Relaxed structures: P63/m Si3N4(11-20) on F-43m CuI(110)

2 cells of Si3N4(11-20) on 3 of CuI(110), with [0001] along [001]; the film is strained by +3.1% and −3.5% in the plane and +0.8% along its normal. The learned potential PET-MAD placed the film on the substrate, for up to three pairs of terminations. DFT then relaxed up to 6 Å on each side of the interface, with the rest of the substrate held and the rest of the film rigid, and the same atoms of each slab alone.

The interface (27 Cu, 27 I, 80 N and 60 Si atoms), relaxed in r2SCAN+rVV10:
194
Lattice="0 5.9851 0 -12.6964 0 0 0 0 51.2" pbc="T T F"
I -10.597 1.431 6.628
I -6.365 1.431 6.628
I -2.132 1.431 6.628
Cu -8.482 0.667 7.819
Cu -4.25 0.667 7.819
Cu -0.018 0.667 7.819
Cu -10.559 2.717 8.81
Cu -6.327 2.717 8.81
Cu -2.095 2.717 8.81
I -12.683 4.346 8.943
I -8.451 4.346 8.943
I -4.219 4.346 8.943
Cu -12.69 5.941 10.944
Cu -8.458 5.941 10.944
Cu -4.226 5.941 10.944
I -10.576 1.448 11.066
I -6.344 1.448 11.066
I -2.112 1.448 11.066
Cu -10.58 2.993 13.14
Cu -6.348 2.993 13.14
Cu -2.116 2.993 13.14
I -8.464 4.489 13.14
I -4.232 4.489 13.14
I 0 4.489 13.14
Cu -8.464 0 15.256
Cu -4.232 0 15.256
Cu 0 0 15.256
I -10.58 1.496 15.256
I -6.348 1.496 15.256
I -2.116 1.496 15.256
Cu -10.58 2.993 17.372
Cu -6.348 2.993 17.372
Cu -2.116 2.993 17.372
I -8.464 4.489 17.372
I -4.232 4.489 17.372
I 0 4.489 17.372
I -6.379 1.384 19.329
Cu -4.111 0.074 19.435
I -10.65 1.462 19.484
I -2.033 1.56 19.534
Cu -8.569 5.937 19.509
Cu -0.036 5.872 19.606
Cu -6.44 3.343 21.055
I -4.244 4.514 21.456
I -8.643 4.444 21.582
Cu -10.417 2.593 21.801
Cu -2.107 3.226 21.811
I -12.528 4.399 21.844
I -6.411 1.312 22.645
I -2.272 1.179 23.349
I -10.351 1.22 23.943
Cu -12.609 5.641 24.136
Cu -1.425 3.542 24.311
N -6.669 1.37 24.716
N -6.795 4.41 24.666
Cu -8.626 5.317 24.73
Si -6.22 2.949 25.329
N -4.453 2.878 25.448
Si -6.144 5.811 25.393
N -4.399 5.811 25.437
Si -3.377 4.32 25.469
Si -3.603 1.362 25.595
N -0.338 2.925 25.912
N -0.213 5.882 26.013
Si -0.702 1.413 26.632
Si -0.72 4.396 26.692
N -2.478 1.386 26.866
N -2.478 4.405 26.937
N -6.711 2.859 26.997
Si -8.47 5.811 27.041
N -6.735 5.892 27.026
Si -8.139 2.841 27.833
N -8.932 1.343 27.983
N -8.913 4.343 28.023
Si -5.612 2.874 28.309
N -4.78 1.375 28.378
N -0.229 1.399 28.356
N -4.808 4.38 28.413
N -0.209 4.374 28.385
Si -5.703 5.875 28.363
Si -3.047 1.383 28.483
Si -3.08 4.387 28.508
Si -12.53 2.881 29.173
Si -12.54 5.879 29.159
N -2.729 2.88 29.35
Si -9.948 1.357 29.397
N -10.813 2.864 29.416
Si -9.952 4.372 29.41
N -10.823 5.862 29.388
N -2.721 5.881 29.353
N -6.847 2.865 29.626
N -6.669 5.87 29.808
Si -7.198 1.353 30.559
Si -7.195 4.393 30.554
N -8.882 1.37 30.768
N -0.461 2.881 30.79
N -8.879 4.38 30.773
N -0.459 5.882 30.784
Si -2.154 2.881 30.973
Si -2.154 5.873 30.973
N -2.625 1.385 31.761
N -2.625 4.378 31.761
Si -12.122 2.883 32.139
Si -12.122 5.875 32.139
N -11.228 1.388 32.151
N -6.543 1.38 32.168
N -11.228 4.38 32.151
N -6.543 4.372 32.168
Si -9.525 1.386 32.356
Si -9.525 4.379 32.356
Si -6.151 2.877 32.998
Si -6.151 5.869 32.998
Si -3.557 1.382 33.217
N -9.132 2.882 33.187
N -4.449 2.878 33.206
Si -3.557 4.374 33.217
N -9.132 5.875 33.187
N -4.449 5.871 33.206
N -0.36 2.88 33.594
N -0.36 5.873 33.594
Si -0.827 1.384 34.384
Si -0.827 4.377 34.384
N -2.524 1.384 34.591
N -6.805 2.881 34.591
N -2.524 4.377 34.591
N -6.805 5.874 34.591
Si -8.502 2.881 34.801
Si -8.502 5.873 34.801
N -8.973 1.385 35.589
N -8.973 4.378 35.589
N -4.88 1.388 35.979
N -0.194 1.38 35.996
Si -5.774 2.883 35.967
N -4.88 4.38 35.979
N -0.194 4.372 35.996
Si -5.774 5.875 35.967
Si -3.177 1.386 36.185
Si -3.177 4.379 36.185
Si -12.5 2.877 36.827
Si -12.5 5.869 36.827
Si -9.905 1.382 37.045
N -10.797 2.878 37.034
N -2.783 2.882 37.015
Si -9.905 4.374 37.045
N -10.797 5.871 37.034
N -2.783 5.875 37.015
N -6.708 2.88 37.422
N -6.708 5.873 37.422
Si -7.175 1.384 38.212
Si -7.175 4.377 38.212
N -8.872 1.384 38.42
N -0.456 2.881 38.419
N -8.872 4.377 38.42
N -0.456 5.874 38.419
Si -2.151 2.882 38.64
Si -2.151 5.875 38.64
N -2.585 1.386 39.583
N -2.585 4.378 39.583
Si -12.013 2.879 39.725
Si -12.013 5.871 39.725
N -11.175 1.383 39.806
N -6.551 1.385 39.821
N -11.175 4.375 39.806
N -6.551 4.377 39.821
Si -9.441 1.381 40.038
Si -9.441 4.374 40.038
Si -6.457 2.881 40.717
Si -6.457 5.874 40.717
N -8.986 2.878 40.76
N -8.986 5.87 40.76
Si -3.724 1.387 41.033
Si -3.724 4.38 41.033
N -4.649 2.882 41.116
N -0.366 2.877 41.145
N -4.649 5.875 41.116
N -0.366 5.869 41.145
Si -1.181 1.38 41.411
Si -1.181 4.373 41.411
N -2.569 1.386 42.264
N -6.934 2.881 42.344
N -2.569 4.379 42.264
N -6.934 5.874 42.344
Si -8.762 2.881 42.592
Si -8.762 5.873 42.592
N -9.285 1.385 43.066
N -9.285 4.377 43.066
Si -5.474 2.882 43.157
Si -5.474 5.875 43.157
N -4.856 1.385 43.7
N -4.856 4.378 43.7
Si -3.016 1.385 44.102
Si -3.016 4.378 44.102
N -2.641 2.882 44.633
N -2.641 5.874 44.633

The strained slab of P63/m Si3N4(11-20) alone (80 N and 60 Si atoms), relaxed in r2SCAN+rVV10:
140
Lattice="0 5.9851 0 -12.6964 0 0 0 0 33.6" pbc="T T F"
N -6.75 1.388 6.752
N -6.75 4.381 6.752
Si -6.317 2.884 7.248
Si -6.317 5.877 7.248
N -4.523 2.884 7.685
N -4.523 5.877 7.685
Si -3.931 1.388 8.272
N -0.143 2.885 8.312
Si -3.93 4.38 8.271
N -0.144 5.877 8.311
Si -0.636 1.388 8.795
Si -0.635 4.381 8.796
N -2.46 1.388 9.066
N -6.824 2.884 9.116
N -2.46 4.381 9.066
N -6.824 5.877 9.116
Si -8.331 2.884 9.698
Si -8.329 5.877 9.701
N -9.036 1.388 10.173
N -4.748 1.387 10.231
N -9.035 4.381 10.173
N -4.749 4.38 10.232
Si -5.698 2.883 10.381
Si -5.698 5.876 10.381
Si -2.931 1.388 10.684
N -0.4 1.389 10.663
Si -2.933 4.38 10.684
N -0.398 4.381 10.663
Si -12.619 2.885 11.363
Si -12.618 5.878 11.363
N -10.871 2.884 11.603
N -2.831 2.884 11.594
N -10.871 5.877 11.603
N -2.832 5.877 11.594
Si -10.022 1.388 11.659
Si -10.022 4.381 11.658
N -6.636 2.883 11.905
N -6.638 5.875 11.904
Si -7.143 1.386 12.743
Si -7.143 4.378 12.743
N -8.86 1.388 12.949
N -8.86 4.381 12.949
N -0.476 2.885 13.013
N -0.476 5.878 13.012
Si -2.162 2.884 13.182
Si -2.162 5.877 13.182
N -2.633 1.389 13.97
N -2.633 4.381 13.97
Si -12.13 2.886 14.348
Si -12.13 5.879 14.348
N -11.236 1.391 14.36
N -6.551 1.383 14.378
N -11.236 4.384 14.36
N -6.551 4.376 14.378
Si -9.533 1.39 14.566
Si -9.533 4.382 14.566
Si -6.159 2.88 15.208
Si -6.159 5.873 15.208
Si -3.565 1.385 15.427
N -9.14 2.886 15.397
N -4.457 2.882 15.415
Si -3.565 4.378 15.427
N -9.14 5.878 15.397
N -4.457 5.875 15.415
N -0.368 2.884 15.803
N -0.368 5.876 15.803
Si -0.835 1.388 16.593
Si -0.835 4.38 16.593
N -2.532 1.388 16.801
N -6.812 2.885 16.8
N -2.532 4.38 16.801
N -6.812 5.877 16.8
Si -8.51 2.884 17.01
Si -8.51 5.877 17.01
N -8.981 1.389 17.798
N -8.981 4.381 17.798
N -4.887 1.391 18.188
N -0.202 1.383 18.206
Si -5.782 2.886 18.177
N -4.887 4.384 18.188
N -0.202 4.376 18.206
Si -5.782 5.879 18.177
Si -3.185 1.39 18.394
Si -3.185 4.382 18.394
Si -12.508 2.88 19.036
Si -12.508 5.873 19.036
N -10.805 2.882 19.243
N -2.791 2.886 19.225
N -10.805 5.875 19.243
N -2.791 5.878 19.225
Si -9.913 1.385 19.255
Si -9.913 4.378 19.255
N -6.716 2.884 19.631
N -6.716 5.876 19.631
Si -7.183 1.388 20.422
Si -7.183 4.38 20.422
N -8.88 1.388 20.629
N -0.464 2.885 20.628
N -8.88 4.38 20.629
N -0.464 5.877 20.628
Si -2.159 2.886 20.85
Si -2.159 5.879 20.85
N -2.593 1.389 21.793
N -2.593 4.382 21.793
Si -12.021 2.882 21.934
Si -12.021 5.875 21.934
N -11.182 1.386 22.016
N -6.559 1.388 22.03
N -11.182 4.379 22.016
N -6.559 4.381 22.03
Si -9.449 1.385 22.247
Si -9.449 4.378 22.247
Si -6.465 2.885 22.926
Si -6.465 5.878 22.926
N -8.994 2.881 22.97
N -8.994 5.874 22.97
Si -3.732 1.391 23.243
Si -3.732 4.383 23.243
N -4.657 2.886 23.326
N -4.657 5.879 23.326
N -0.374 2.88 23.354
N -0.374 5.873 23.354
Si -1.189 1.384 23.62
Si -1.189 4.376 23.62
N -2.577 1.39 24.473
N -2.577 4.382 24.473
N -6.942 2.885 24.553
N -6.942 5.878 24.553
Si -8.77 2.884 24.801
Si -8.77 5.877 24.801
N -9.293 1.388 25.275
N -9.293 4.381 25.275
Si -5.482 2.886 25.367
Si -5.482 5.878 25.367
N -4.864 1.389 25.91
N -4.864 4.381 25.91
Si -3.024 1.389 26.312
Si -3.024 4.381 26.312
N -2.649 2.885 26.843
N -2.649 5.878 26.843

The interface (27 Cu, 27 I, 80 N and 60 Si atoms), relaxed in r2SCAN+rVV10:
194
Lattice="0 5.9851 0 -12.6964 0 0 0 0 53.76" pbc="T T F"
I -10.597 1.431 7.249
I -6.365 1.431 7.249
I -2.132 1.431 7.249
Cu -8.482 0.667 8.441
Cu -4.25 0.667 8.441
Cu -0.018 0.667 8.441
Cu -10.559 2.717 9.432
Cu -6.327 2.717 9.432
Cu -2.095 2.717 9.432
I -12.683 4.346 9.564
I -8.451 4.346 9.564
I -4.219 4.346 9.564
Cu -12.69 5.941 11.565
Cu -8.458 5.941 11.565
Cu -4.226 5.941 11.565
I -10.576 1.448 11.687
I -6.344 1.448 11.687
I -2.112 1.448 11.687
Cu -10.58 2.993 13.761
Cu -6.348 2.993 13.761
Cu -2.116 2.993 13.761
I -8.464 4.489 13.761
I -4.232 4.489 13.761
I 0 4.489 13.761
Cu -8.464 0 15.877
Cu -4.232 0 15.877
Cu 0 0 15.877
I -10.58 1.496 15.877
I -6.348 1.496 15.877
I -2.116 1.496 15.877
Cu -10.58 2.993 17.993
Cu -6.348 2.993 17.993
Cu -2.116 2.993 17.993
I -8.464 4.489 17.993
I -4.232 4.489 17.993
I 0 4.489 17.993
Cu -8.484 0.088 20.037
I -10.648 1.449 20.064
I -6.32 1.49 20.088
Cu -4.178 5.984 20.111
I -2.097 1.518 20.167
Cu -0.073 5.889 20.209
Cu -6.21 3.389 21.838
I -8.495 4.503 22.116
Cu -10.545 2.948 22.17
I -0.09 4.258 22.224
I -3.968 4.503 22.21
Cu -2.014 2.329 22.704
Cu -0.455 0.373 23.573
I -5.898 1.841 23.965
I -10.874 1.411 24.222
Cu -9.057 5.658 24.309
Cu -4.615 5.448 24.559
I -2.337 1.167 24.948
N -8.06 5.237 25.978
N -8.158 2.203 26.153
Si -6.115 5.217 26.188
Si -6.451 2.116 26.426
Si -8.891 0.712 26.46
Si -8.364 3.75 26.892
N -6.109 0.676 27.208
N -6.449 3.708 27.223
N -9.956 0.703 27.7
N -9.81 3.742 27.723
Si -10.515 2.241 28.492
N -3.848 3.703 28.513
Si -10.536 5.192 28.508
N -3.76 0.707 28.573
N -12.167 2.279 28.569
N -12.188 5.145 28.575
Si -5.396 0.701 28.861
Si -5.46 3.702 28.903
N -6.03 2.192 29.571
N -6.027 5.205 29.58
Si -2.742 0.712 29.934
N -1.873 2.218 29.945
Si -2.786 3.703 29.875
N -9.773 2.209 30.037
N -9.786 5.211 30.05
N -1.879 5.189 29.955
Si -0.17 2.222 30.138
Si -0.177 5.191 30.147
Si -9.45 0.717 30.887
Si -9.446 3.71 30.883
N -12.459 0.715 31.006
N -12.458 3.706 31.026
N -7.758 0.712 31.113
Si -6.878 2.203 31.098
N -7.751 3.705 31.094
Si -6.878 5.205 31.102
N -3.658 0.712 31.439
N -3.683 3.703 31.407
Si -4.118 2.209 32.216
Si -4.116 5.198 32.215
N -10.132 0.719 32.448
N -5.825 2.209 32.439
N -10.129 3.708 32.445
N -5.823 5.203 32.441
Si -11.827 0.715 32.642
Si -11.827 3.707 32.642
N -12.298 2.212 33.43
N -12.298 5.204 33.43
Si -9.099 0.717 33.808
N -8.204 2.214 33.82
N -3.519 2.206 33.838
Si -9.099 3.709 33.808
N -8.204 5.207 33.82
N -3.519 5.199 33.838
Si -6.502 2.212 34.026
Si -6.502 5.205 34.026
Si -3.128 0.711 34.668
Si -3.128 3.703 34.668
N -6.108 0.716 34.857
N -1.426 0.712 34.875
Si -0.533 2.208 34.886
N -6.108 3.709 34.857
N -1.426 3.705 34.875
Si -0.533 5.201 34.886
N -10.033 0.714 35.263
N -10.033 3.707 35.263
Si -10.5 2.211 36.054
Si -10.5 5.203 36.054
N -3.781 0.715 36.26
N -12.197 2.211 36.261
N -3.781 3.708 36.26
N -12.197 5.203 36.261
Si -5.479 0.715 36.47
Si -5.479 3.707 36.47
N -5.95 2.212 37.258
N -5.95 5.204 37.258
Si -2.751 0.717 37.637
N -1.856 2.214 37.648
Si -2.751 3.709 37.637
N -1.856 5.207 37.648
N -9.867 2.206 37.666
N -9.867 5.199 37.666
Si -0.154 2.212 37.854
Si -0.154 5.205 37.854
Si -9.476 0.711 38.496
Si -9.476 3.703 38.496
N -12.457 0.716 38.685
N -7.774 0.712 38.703
Si -6.882 2.208 38.715
N -12.457 3.709 38.685
N -7.774 3.705 38.703
Si -6.882 5.201 38.715
N -3.685 0.714 39.091
N -3.685 3.707 39.091
Si -4.152 2.211 39.882
Si -4.152 5.203 39.882
N -10.129 0.715 40.089
N -5.849 2.211 40.089
N -10.129 3.708 40.089
N -5.849 5.203 40.089
Si -11.838 0.717 40.298
Si -11.838 3.709 40.298
N -12.283 2.213 41.058
N -12.283 5.206 41.058
Si -9.083 0.714 41.443
N -8.206 2.21 41.449
Si -9.083 3.706 41.443
N -8.206 5.203 41.449
N -3.52 2.212 41.477
N -3.52 5.204 41.477
Si -6.502 2.21 41.686
Si -6.502 5.202 41.686
Si -3.104 0.715 42.337
Si -3.104 3.708 42.337
N -1.403 0.717 42.442
N -1.403 3.709 42.442
N -6.175 0.713 42.529
N -6.175 3.706 42.529
Si -0.534 2.213 42.553
Si -0.534 5.205 42.553
N -9.973 0.718 42.944
N -9.973 3.711 42.944
Si -10.637 2.215 43.609
Si -10.637 5.207 43.609
N -3.729 0.721 43.903
N -12.238 2.213 43.916
N -3.729 3.713 43.903
N -12.238 5.205 43.916
Si -5.373 0.715 44.086
Si -5.373 3.708 44.086
N -5.945 2.211 44.895
N -5.945 5.203 44.895
N -9.723 2.215 45.224
N -9.723 5.208 45.224
Si -9.062 0.719 45.62
Si -9.062 3.711 45.62
N -7.661 0.718 46.516
Si -6.613 2.214 46.464
N -7.661 3.71 46.516
Si -6.613 5.206 46.464

The strained slab of P63/m Si3N4(11-20) alone (80 N and 60 Si atoms), relaxed in r2SCAN+rVV10:
140
Lattice="0 5.9851 0 -12.6964 0 0 0 0 33.6" pbc="T T F"
N -8.129 5.242 6.543
Si -6.144 5.223 6.558
N -8.072 2.151 6.926
Si -8.822 0.651 7.115
Si -8.388 3.802 7.426
N -6.053 0.554 7.811
N -6.495 3.8 7.909
Si -6.675 2.075 7.966
N -10.048 0.694 8.201
N -9.86 3.734 8.242
Si -10.547 2.245 8.995
Si -10.587 5.171 9.011
N -12.198 2.298 9.122
N -3.813 3.676 9.111
N -12.236 5.112 9.124
N -3.647 0.733 9.151
Si -5.259 0.573 9.379
Si -5.428 3.788 9.405
N -6.154 2.151 9.857
N -5.907 5.207 10.238
Si -2.697 0.714 10.542
N -9.778 2.197 10.546
Si -2.768 3.696 10.469
N -1.853 2.223 10.585
N -9.814 5.204 10.561
N -1.867 5.181 10.589
Si -0.152 2.223 10.698
Si -0.166 5.181 10.706
Si -9.477 0.703 11.401
Si -9.467 3.703 11.393
N -12.432 0.709 11.547
N -7.77 0.695 11.609
Si -6.916 2.186 11.583
N -12.428 3.702 11.574
N -7.752 3.698 11.572
Si -6.872 5.197 11.658
N -3.673 0.709 12.001
N -3.697 3.694 11.973
Si -4.123 2.204 12.765
Si -4.126 5.191 12.764
N -5.843 2.198 12.926
N -10.123 0.711 12.983
N -10.116 3.7 12.977
N -5.831 5.196 12.997
Si -11.822 0.707 13.181
Si -11.822 3.7 13.181
N -12.293 2.204 13.969
N -12.293 5.197 13.969
Si -9.093 0.71 14.347
Si -9.093 3.702 14.347
N -8.199 2.207 14.359
N -3.514 2.199 14.376
N -8.199 5.199 14.359
N -3.514 5.192 14.376
Si -6.496 2.205 14.565
Si -6.496 5.198 14.565
Si -3.123 0.703 15.207
Si -3.123 3.696 15.207
N -6.103 0.709 15.395
N -1.42 0.705 15.414
Si -0.528 2.201 15.425
N -6.103 3.702 15.395
N -1.42 3.698 15.414
Si -0.528 5.194 15.425
N -10.028 0.707 15.802
N -10.028 3.7 15.802
Si -10.494 2.203 16.592
Si -10.494 5.196 16.592
N -3.776 0.708 16.799
N -12.192 2.203 16.8
N -3.776 3.701 16.799
N -12.192 5.196 16.8
Si -5.473 0.707 17.009
Si -5.473 3.7 17.009
N -5.945 2.204 17.797
N -5.945 5.197 17.797
Si -2.745 0.71 18.175
N -9.862 2.199 18.205
N -1.851 2.207 18.187
Si -2.745 3.702 18.175
N -9.862 5.192 18.205
N -1.851 5.199 18.187
Si -0.148 2.205 18.393
Si -0.148 5.198 18.393
Si -9.471 0.703 19.035
Si -9.471 3.696 19.035
N -12.451 0.709 19.224
N -7.768 0.705 19.242
N -12.451 3.702 19.224
N -7.768 3.698 19.242
Si -6.876 2.201 19.253
Si -6.876 5.194 19.253
N -3.68 0.707 19.63
N -3.68 3.7 19.63
Si -4.146 2.203 20.421
Si -4.146 5.196 20.421
N -10.124 0.708 20.627
N -5.844 2.203 20.628
N -10.124 3.701 20.627
N -5.844 5.196 20.628
Si -11.833 0.71 20.837
Si -11.833 3.702 20.837
N -12.278 2.206 21.597
N -12.278 5.199 21.597
Si -9.078 0.707 21.982
N -8.2 2.203 21.988
N -3.515 2.205 22.016
Si -9.078 3.699 21.982
N -8.2 5.196 21.988
N -3.515 5.197 22.016
Si -6.497 2.203 22.225
Si -6.497 5.195 22.225
Si -3.099 0.708 22.876
Si -3.099 3.701 22.876
N -1.398 0.71 22.981
N -1.398 3.702 22.981
N -6.17 0.706 23.068
Si -0.529 2.206 23.092
N -6.17 3.699 23.068
Si -0.529 5.198 23.092
N -9.968 0.711 23.483
N -9.968 3.704 23.483
Si -10.631 2.208 24.147
Si -10.631 5.2 24.147
N -3.724 0.714 24.442
N -3.724 3.706 24.442
N -12.232 2.206 24.455
N -12.232 5.198 24.455
Si -5.367 0.708 24.625
Si -5.367 3.7 24.625
N -5.94 2.204 25.434
N -5.94 5.196 25.434
N -9.717 2.208 25.763
N -9.717 5.2 25.763
Si -9.056 0.712 26.159
Si -9.056 3.704 26.159
Si -6.607 2.207 27.002
Si -6.607 5.199 27.002
N -7.655 0.711 27.054
N -7.655 3.703 27.054
